Relaxed surfaces of SnMn2Ni (F-43m)

Miller indices refer to the conventional cell with roughly a = 6.2 Å. A slab's termination, or an adsorbate's site, needn't be the most stable one. Unless it was free, the lattice is the bulk crystal's, which may come from another functional.

A (110) slab (8 Mn, 4 Ni and 4 Sn atoms, net moment 0.1 μB), relaxed in RPBE:
16
Lattice="4.4049 0 0 0 6.2294 0 0 0 20.8873" pbc="T T F"
Sn 0 6.098 6.304
Mn 0 3.108 7.16
Mn 2.202 1.186 7.414
Ni 2.202 4.907 7.482
Mn 0 5.035 8.932
Ni 0 1.401 9.031
Sn 2.202 3.145 9.379
Mn 2.202 0.04 9.741
Mn 0 3.154 11.146
Sn 0 0.03 11.508
Ni 2.202 4.516 11.856
Mn 2.202 1.92 11.956
Ni 0 1.792 13.405
Mn 0 4.301 13.473
Mn 2.202 6.223 13.727
Sn 2.202 2.984 14.583

A (110) slab with C added as an adsorbate (1 C, 16 Mn, 8 Ni and 8 Sn atoms, net moment 0.3 μB), relaxed in RPBE with the first 16 atoms held:
33
Lattice="4.4049 6.2294 0 -4.4049 6.2294 0 0 0 20.8873" pbc="T T F"
Sn 0 6.098 5.054
Sn 0 12.328 5.054
Mn 0 3.108 5.91
Mn 0 9.337 5.91
Ni -2.202 4.907 6.232
Ni 2.202 4.907 6.232
Mn -2.202 7.416 6.164
Mn 2.202 7.416 6.164
Mn 0 5.035 7.682
Mn 0 11.264 7.682
Ni 0 1.401 7.781
Ni 0 7.631 7.781
Sn -2.202 3.145 8.129
Sn 2.202 3.145 8.129
Mn -2.202 6.269 8.491
Mn 2.202 6.269 8.491
Mn 0 9.399 9.934
Mn 0 3.214 9.976
Sn 0 0.026 10.194
Sn 0 6.25 10.261
Ni -2.2 4.519 10.624
Ni 2.2 4.52 10.624
Mn -2.188 8.122 10.669
Mn 2.187 8.122 10.669
Ni 0 1.798 12.219
Ni 0 7.968 12.18
Mn 0 10.534 12.207
Mn 0 4.47 12.343
Mn -2.387 6.244 12.532
Mn 2.389 6.244 12.533
C 0.001 12.405 12.686
Sn -2.196 9.251 13.26
Sn 2.195 9.251 13.26

A (110) slab with O added as an adsorbate (16 Mn, 8 Ni, 1 O and 8 Sn atoms, net moment 0.1 μB), relaxed in RPBE with the first 16 atoms held:
33
Lattice="4.4049 6.2294 0 -4.4049 6.2294 0 0 0 20.8873" pbc="T T F"
Sn 0 6.098 5.054
Sn 0 12.328 5.054
Mn 0 3.108 5.91
Mn 0 9.337 5.91
Ni -2.202 4.907 6.232
Ni 2.202 4.907 6.232
Mn -2.202 7.416 6.164
Mn 2.202 7.416 6.164
Mn 0 5.035 7.682
Mn 0 11.264 7.682
Ni 0 1.401 7.781
Ni 0 7.631 7.781
Sn -2.202 3.145 8.129
Sn 2.202 3.145 8.129
Mn -2.202 6.269 8.491
Mn 2.202 6.269 8.491
Mn -0.016 9.296 9.939
Mn -0.005 3.241 10.019
Sn 0.033 6.22 10.196
Sn -0.029 0.041 10.301
Ni 2.257 4.504 10.533
Ni -2.255 4.576 10.581
Mn -2.214 8.062 10.615
Mn 2.15 8.201 10.754
Ni -0.061 1.87 12.183
Ni -0.079 7.826 12.24
Mn 0.139 10.405 12.222
Mn -0.327 4.548 12.478
Mn 2.287 6.156 12.472
Mn -2.372 6.387 12.535
Sn 2.08 3.204 13.079
O -0.741 6.186 13.373
Sn 2.149 8.936 13.472

A (110) slab (16 Mn, 8 Ni and 8 Sn atoms, net moment 0.2 μB), relaxed in RPBE with the first 16 atoms held:
32
Lattice="4.4049 6.2294 0 -4.4049 6.2294 0 0 0 20.8873" pbc="T T F"
Sn 0 6.098 5.054
Sn 0 12.328 5.054
Mn 0 3.108 5.91
Mn 0 9.337 5.91
Ni -2.202 4.907 6.232
Ni 2.202 4.907 6.232
Mn -2.202 7.416 6.164
Mn 2.202 7.416 6.164
Mn 0 5.035 7.682
Mn 0 11.264 7.682
Ni 0 1.401 7.781
Ni 0 7.631 7.781
Sn -2.202 3.145 8.129
Sn 2.202 3.145 8.129
Mn -2.202 6.269 8.491
Mn 2.202 6.269 8.491
Mn 0 3.168 9.891
Mn 0 9.397 9.891
Sn 0 0.031 10.258
Sn 0 6.261 10.257
Ni -2.203 4.52 10.618
Ni 2.203 4.52 10.618
Mn -2.203 8.158 10.702
Mn 2.203 8.158 10.702
Ni 0 1.795 12.152
Mn 0 4.307 12.226
Ni 0 8.024 12.153
Mn 0 10.536 12.226
Mn -2.203 6.236 12.481
Mn 2.203 6.236 12.481
Sn -2.203 9.218 13.332
Sn 2.203 9.218 13.332
